Relaxed crystal structures

Nb4Au (Fmmm), relaxed in r2SCAN:
{"group": "Fmmm", "cell": {"a": 3.434, "b": 4.418, "c": 23.42}, "sites": [["Nb", "8i", 0, 0, 0.1991], ["Nb", "8i", 0, 0, 0.401], ["Au", "4a", 0, 0, 0]]}

Nb6PtAu (Pm-3), relaxed in r2SCAN:
{"group": "Pm-3", "cell": {"a": 5.194}, "sites": [["Nb", "6f", 0.2457, 0, 0.5], ["Pt", "1a", 0, 0, 0], ["Au", "1b", 0.5, 0.5, 0.5]]}

Nb5Au2Si (I4/mcm), relaxed in PBE:
{"group": "I4/mcm", "cell": {"a": 10.543, "c": 5.018}, "sites": [["Nb", "4b", 0, 0.5, 0.25], ["Nb", "16k", 0.0747, 0.2068, 0], ["Si", "4a", 0, 0, 0.25], ["Au", "8h", 0.165, 0.665, 0]]}

Nb5AuBeGa (Fmmm), relaxed in r2SCAN:
{"group": "Fmmm", "cell": {"a": 14.856, "b": 14.447, "c": 4.919}, "sites": [["Nb", "8i", 0, 0, 0.2485], ["Nb", "16o", 0.1146, 0.1826, 0], ["Nb", "16o", 0.3127, 0.109, 0], ["Be", "8f", 0.25, 0.25, 0.25], ["Ga", "8g", 0.1634, 0, 0], ["Au", "8h", 0, 0.3293, 0]]}

Nb5AuBeSi (Fmmm), relaxed in r2SCAN:
{"group": "Fmmm", "cell": {"a": 14.682, "b": 14.279, "c": 4.946}, "sites": [["Nb", "8i", 0, 0, 0.2466], ["Nb", "16o", 0.1136, 0.1786, 0], ["Nb", "16o", 0.3124, 0.1061, 0], ["Be", "8f", 0.25, 0.25, 0.25], ["Si", "8g", 0.1627, 0, 0], ["Au", "8h", 0, 0.3284, 0]]}

Nb5AuGaB (Fmmm), relaxed in PBE:
{"group": "Fmmm", "cell": {"a": 14.849, "b": 14.359, "c": 4.896}, "sites": [["Nb", "8i", 0, 0, 0.247], ["Nb", "16o", 0.1198, 0.1869, 0], ["Nb", "16o", 0.3094, 0.1142, 0], ["B", "8f", 0.25, 0.25, 0.25], ["Ga", "8g", 0.164, 0, 0], ["Au", "8h", 0, 0.3297, 0]]}

Nb5NiAuGa (Fmmm), relaxed in r2SCAN:
{"group": "Fmmm", "cell": {"a": 14.92, "b": 14.62, "c": 4.891}, "sites": [["Nb", "8i", 0, 0, 0.2489], ["Nb", "16o", 0.1112, 0.1789, 0], ["Nb", "16o", 0.3143, 0.1041, 0], ["Ni", "8f", 0.25, 0.25, 0.25], ["Ga", "8g", 0.1626, 0, 0], ["Au", "8h", 0, 0.3279, 0]]}

Nb5AuBeAl (Fmmm), relaxed in r2SCAN:
{"group": "Fmmm", "cell": {"a": 14.902, "b": 14.506, "c": 4.919}, "sites": [["Nb", "8i", 0, 0, 0.2483], ["Nb", "16o", 0.1145, 0.1828, 0], ["Nb", "16o", 0.3141, 0.1097, 0], ["Be", "8f", 0.25, 0.25, 0.25], ["Al", "8g", 0.1651, 0, 0], ["Au", "8h", 0, 0.3293, 0]]}

Nb5PtAuBe (Fmmm), relaxed in PBE:
{"group": "Fmmm", "cell": {"a": 14.573, "b": 14.772, "c": 4.989}, "sites": [["Nb", "8i", 0, 0, 0.2465], ["Nb", "16o", 0.1139, 0.1843, 0], ["Nb", "16o", 0.3121, 0.113, 0], ["Be", "8f", 0.25, 0.25, 0.25], ["Pt", "8g", 0.1677, 0, 0], ["Au", "8h", 0, 0.3335, 0]]}

Nb5CoAuGa (Fmmm), relaxed in r2SCAN:
{"group": "Fmmm", "cell": {"a": 14.907, "b": 14.6, "c": 4.907}, "sites": [["Nb", "8i", 0, 0, 0.2494], ["Nb", "16o", 0.1141, 0.181, 0], ["Nb", "16o", 0.3123, 0.1041, 0], ["Co", "8f", 0.25, 0.25, 0.25], ["Ga", "8g", 0.1615, 0, 0], ["Au", "8h", 0, 0.328, 0]]}

Nb5AuBeGe (Fmmm), relaxed in r2SCAN:
{"group": "Fmmm", "cell": {"a": 14.787, "b": 14.365, "c": 4.951}, "sites": [["Nb", "8i", 0, 0, 0.2487], ["Nb", "16o", 0.1141, 0.1818, 0], ["Nb", "16o", 0.3131, 0.1083, 0], ["Be", "8f", 0.25, 0.25, 0.25], ["Ge", "8g", 0.1634, 0, 0], ["Au", "8h", 0, 0.3295, 0]]}

Nb5NiAuAl (Fmmm), relaxed in r2SCAN:
{"group": "Fmmm", "cell": {"a": 14.962, "b": 14.679, "c": 4.888}, "sites": [["Nb", "8i", 0, 0, 0.248], ["Nb", "16o", 0.111, 0.1789, 0], ["Nb", "16o", 0.315, 0.1054, 0], ["Ni", "8f", 0.25, 0.25, 0.25], ["Al", "8g", 0.164, 0, 0], ["Au", "8h", 0, 0.328, 0]]}

Nb3BeGa (Pmc21), relaxed in r2SCAN:
{"group": "Pmc2_1", "cell": {"a": 3.431, "b": 6.741, "c": 6.713}, "sites": [["Nb", "2a", 0, 0.7408, 0], ["Nb", "2b", 0.5, 0.4398, 0.1757], ["Nb", "2b", 0.5, 0.0852, 0.8119], ["Be", "2a", 0, 0.6275, 0.3763], ["Ga", "2a", 0, 0.8644, 0.6128]]}
